Relaxed crystal structures

NaThCoH6 (F-43m), relaxed in r2SCAN:
{"group": "F-43m", "cell": {"a": 6.976}, "sites": [["Na", "4a", 0, 0, 0], ["Th", "4b", 0.5, 0.5, 0.5], ["Co", "4c", 0.25, 0.25, 0.25], ["H", "24g", 0.0093, 0.25, 0.25]]}

NaCoF3 (Cmcm), relaxed in r2SCAN:
{"group": "Cmcm", "cell": {"a": 3.059, "b": 9.91, "c": 7.454}, "sites": [["Co", "4a", 0, 0, 0], ["Na", "4c", 0, 0.2529, 0.25], ["F", "4c", 0, 0.9235, 0.25], ["F", "8f", 0, 0.6305, 0.4397]]}

NaCoN (P42/mmc), relaxed in r2SCAN:
{"group": "P4_2/mmc", "cell": {"a": 3.494, "c": 7.39}, "sites": [["Na", "2e", 0, 0, 0.25], ["Co", "2b", 0.5, 0.5, 0], ["N", "2c", 0, 0.5, 0]]}

Na2CoNH2 (Immm), relaxed in r2SCAN:
{"group": "Immm", "cell": {"a": 3.483, "b": 3.764, "c": 11.158}, "sites": [["Co", "2a", 0, 0, 0], ["N", "2b", 0.5, 0, 0], ["H", "4i", 0, 0, 0.146], ["Na", "4i", 0, 0, 0.362]]}

NaCoN (Cmcm), relaxed in r2SCAN:
{"group": "Cmcm", "cell": {"a": 4.342, "b": 10.002, "c": 5}, "sites": [["Co", "4a", 0, 0, 0], ["N", "4c", 0, 0.1258, 0.25], ["Na", "4c", 0, 0.7237, 0.25]]}

NaCoN (P4/nmm), relaxed in r2SCAN:
{"group": "P4/nmm", "origin": 1, "cell": {"a": 3.303, "c": 8.325}, "sites": [["Co", "2a", 0, 0, 0], ["N", "2c", 0, 0.5, 0.1176], ["Na", "2c", 0, 0.5, 0.7002]]}

KNaCo2O4 (I-4), relaxed in r2SCAN:
{"group": "I-4", "cell": {"a": 5.423, "c": 7.452}, "sites": [["Co", "2a", 0, 0, 0], ["Co", "2c", 0, 0.5, 0.25], ["Na", "2b", 0, 0, 0.5], ["K", "2d", 0, 0.5, 0.75], ["O", "8g", 0.1484, 0.273, 0.1026]]}

NaCoN (Cmcm), relaxed in r2SCAN:
{"group": "Cmcm", "cell": {"a": 3.108, "b": 5.797, "c": 8.843}, "sites": [["Na", "4a", 0, 0, 0], ["Co", "4c", 0, 0.2998, 0.25], ["N", "4c", 0, 0.6386, 0.25]]}

NaLiCo2N2 (P-4m2), relaxed in r2SCAN:
{"group": "P-4m2", "cell": {"a": 3.465, "c": 6.434}, "sites": [["Li", "1a", 0, 0, 0], ["Na", "1d", 0, 0, 0.5], ["Co", "2f", 0.5, 0.5, 0.2015], ["N", "2g", 0, 0.5, 0.217]]}

NaLiCoN (Amm2), relaxed in r2SCAN:
{"group": "Amm2", "cell": {"a": 3.49, "b": 3.794, "c": 9.153}, "sites": [["N", "2a", 0, 0, 0], ["Co", "2b", 0.5, 0, -0.0011], ["Na", "2a", 0, 0, 0.7061], ["Li", "2a", 0, 0, 0.4338]]}

NaLiCoN (Pmmm), relaxed in r2SCAN:
{"group": "Pmmm", "cell": {"a": 3.491, "b": 4.03, "c": 4.9}, "sites": [["N", "1a", 0, 0, 0], ["Co", "1b", 0.5, 0, 0], ["Li", "1e", 0, 0.5, 0], ["Na", "1c", 0, 0, 0.5]]}

Na2CoN (P4/mmm), relaxed in r2SCAN:
{"group": "P4/mmm", "cell": {"a": 4.874, "c": 3.485}, "sites": [["N", "1a", 0, 0, 0], ["Co", "1b", 0, 0, 0.5], ["Na", "2f", 0, 0.5, 0]]}

KNaCoN (Pmmm), relaxed in r2SCAN:
{"group": "Pmmm", "cell": {"a": 3.496, "b": 4.853, "c": 5.692}, "sites": [["N", "1a", 0, 0, 0], ["Co", "1b", 0.5, 0, 0], ["Na", "1e", 0, 0.5, 0], ["K", "1c", 0, 0, 0.5]]}
